Relaxed point defects in KAcS2 (R-3m)

Each is one defect in a periodic cell, named by the atoms that it adds and removes. Nearby atoms may have rearranged, and its site needn't be the most stable one. Unless it was free, the lattice is the bulk crystal's, which may come from another functional.

One S vacancy (Ac12K12S23), loosely relaxed in r2SCAN:
47
Lattice="-8.8591 2.5574 -7.359 -2.2148 -8.9509 -7.359 -11.0739 1.2787 7.359" pbc="T T T"
Ac -11.08 -3.872 -11.035
S -6.649 -6.4 -9.461
S -8.87 -2.558 -9.461
S -13.275 -2.548 -9.47
K -17.714 -5.111 -7.368
K -13.283 -5.114 -7.363
K -8.859 -5.116 -7.362
K -11.075 -1.285 -7.367
S -8.856 -7.673 -5.262
S -4.434 -7.668 -5.28
S -19.933 -3.835 -5.275
S -15.506 -3.835 -5.273
S -11.073 -3.83 -5.263
S -6.644 -3.835 -5.278
S -13.272 0.011 -5.254
S -8.859 -0.003 -5.277
Ac -15.502 -6.392 -3.685
Ac -11.076 -6.392 -3.682
Ac -6.64 -6.392 -3.685
Ac -17.723 -2.559 -3.682
Ac -13.293 -2.558 -3.681
Ac -8.856 -2.555 -3.684
Ac -4.428 -2.552 -3.692
Ac -15.508 1.276 -3.681
Ac -11.04 1.302 -3.684
Ac -6.675 1.292 -3.676
S -13.288 -5.112 -2.092
S -8.853 -5.111 -2.096
S -15.506 -1.28 -2.093
S -11.073 -1.267 -2.109
S -6.633 -1.27 -2.111
S -2.217 -1.28 -2.1
S -17.715 2.561 -2.092
S -13.282 2.555 -2.108
K -13.288 -7.668 -0.001
K -15.505 -3.833 -0.014
K -11.072 -3.831 -0.011
K -6.642 -3.833 -0.004
K -17.717 0.003 -0.013
K -13.283 0.007 -0.003
K -8.865 0.004 -0.004
K -4.439 0.004 -0.012
S -13.274 -2.579 2.093
S -8.861 -2.559 2.085
S -15.515 1.306 2.09
S -11.073 1.279 2.094
Ac -11.07 -1.277 3.676

One S vacancy (Ac12K12S23, charge +1, atomic moments summing to 0.2 μB), loosely relaxed in r2SCAN:
47
Lattice="-8.8591 2.5574 -7.359 -2.2148 -8.9509 -7.359 -11.0739 1.2787 7.359" pbc="T T T"
Ac -11.079 -3.769 -11.112
S -6.678 -6.407 -9.463
S -13.258 -2.574 -9.463
S -8.89 -2.579 -9.463
K -17.713 -5.102 -7.376
K -11.07 -1.291 -7.374
K -13.356 -5.074 -7.314
K -8.789 -5.076 -7.31
S -8.856 -7.673 -5.271
S -4.41 -7.684 -5.255
S -15.51 -3.837 -5.263
S -11.073 -3.834 -5.272
S -6.636 -3.829 -5.264
S -13.286 0.003 -5.279
S -8.86 0.024 -5.254
S -19.953 -3.845 -5.246
Ac -11.134 1.246 -3.759
Ac -6.588 1.244 -3.753
Ac -15.485 -6.387 -3.669
Ac -11.07 -6.39 -3.682
Ac -6.636 -6.389 -3.685
Ac -17.716 -2.556 -3.677
Ac -13.302 -2.568 -3.671
Ac -8.853 -2.552 -3.684
Ac -4.438 -2.561 -3.663
Ac -15.52 1.273 -3.671
S -13.283 -5.109 -2.089
S -8.849 -5.108 -2.101
S -15.508 -1.28 -2.094
S -2.215 -1.278 -2.099
S -11.066 -1.244 -2.111
S -6.645 -1.242 -2.104
S -17.711 2.562 -2.089
S -13.257 2.55 -2.112
K -13.284 -7.668 -0.006
K -15.512 -3.829 -0.019
K -11.063 -3.833 -0.018
K -6.649 -3.837 -0.003
K -8.86 -0.076 0.047
K -17.72 -0.008 -0.019
K -13.287 0.004 -0.013
K -4.439 0.012 -0.017
S -13.284 -2.558 2.085
S -8.864 -2.562 2.096
S -15.503 1.284 2.084
S -11.072 1.281 2.081
Ac -11.059 -1.263 3.69

One S vacancy (Ac23K23S45, charge +2), relaxed in r2SCAN:
91
Lattice="0 2.5574 14.7179 13.2887 -2.5574 7.359 11.0739 11.5083 0" pbc="T T T"
S 8.851 5.136 2.122
S 2.152 1.243 2.17
S 11.074 9.021 2.166
Ac 13.486 10.113 3.507
Ac 6.686 -1.271 3.721
Ac 4.423 2.552 3.705
Ac 8.862 2.562 3.688
Ac 6.622 6.343 3.715
Ac 11.071 6.388 3.696
S 4.352 -0.026 5.269
S 8.859 0.01 5.293
S 6.625 3.822 5.294
S 11.064 3.859 5.28
S 8.863 7.743 5.258
S 13.275 7.748 5.259
S 17.708 7.676 5.279
K 11.046 1.306 7.341
K 15.532 1.29 7.341
K 13.292 5.15 7.348
K 19.914 8.965 7.342
K 6.655 1.28 7.39
K 4.423 5.128 7.393
K 8.845 5.1 7.383
K 17.684 5.088 7.354
K 15.507 8.949 7.382
K 2.366 1.373 7.484
K 11.064 8.772 7.477
S 13.288 2.632 9.402
S 19.869 6.352 9.399
S 8.868 10.24 9.435
S 13.282 10.236 9.438
S 11.137 -1.315 9.525
S 8.884 2.548 9.491
S 17.698 2.548 9.491
S 4.451 2.565 9.486
S 6.652 6.387 9.468
S 11.069 6.372 9.484
S 15.502 6.396 9.472
S 17.734 10.22 9.478
Ac 13.287 0.232 10.866
Ac 21.948 7.556 10.863
Ac 8.858 0 11.056
Ac 2.217 3.844 11.063
Ac 6.65 3.84 11.066
Ac 11.05 3.875 11.091
Ac 15.52 3.879 11.076
Ac 8.844 7.679 11.064
Ac 13.28 7.676 11.063
Ac 17.673 7.682 11.068
Ac 11.075 11.511 11.053
Ac 15.51 11.514 11.064
S 11.132 1.227 12.625
S 15.441 1.237 12.621
S 6.669 1.264 12.644
S 4.433 5.113 12.646
S 13.292 5.117 12.642
S 17.724 5.122 12.644
S 20.003 8.92 12.617
S 6.639 8.951 12.641
S 11.072 8.953 12.634
S 15.503 8.953 12.642
S 13.294 12.786 12.641
S 8.861 5.121 12.66
K 0.003 2.556 14.709
K 4.462 2.573 14.698
K 8.852 2.57 14.748
K 13.287 2.571 14.742
K 6.642 6.402 14.743
K 11.08 6.4 14.741
K 15.494 6.397 14.75
K 19.927 6.384 14.743
K 8.865 10.199 14.697
K 13.28 10.202 14.695
K 17.747 10.205 14.717
K 21.993 10.318 14.836
S 13.287 -0.011 16.797
S 6.622 3.83 16.848
S 11.065 3.836 16.829
S 15.495 3.836 16.831
S 13.285 7.697 16.838
S 17.72 7.673 16.828
S 15.565 11.475 16.757
S 19.916 11.52 16.85
Ac 11.085 1.289 18.422
Ac 13.278 5.117 18.408
Ac 17.723 5.102 18.405
Ac 15.528 8.905 18.421
Ac 19.931 8.943 18.427
S 13.29 2.564 20.008
S 15.498 6.39 19.998
S 22.147 10.232 20.001
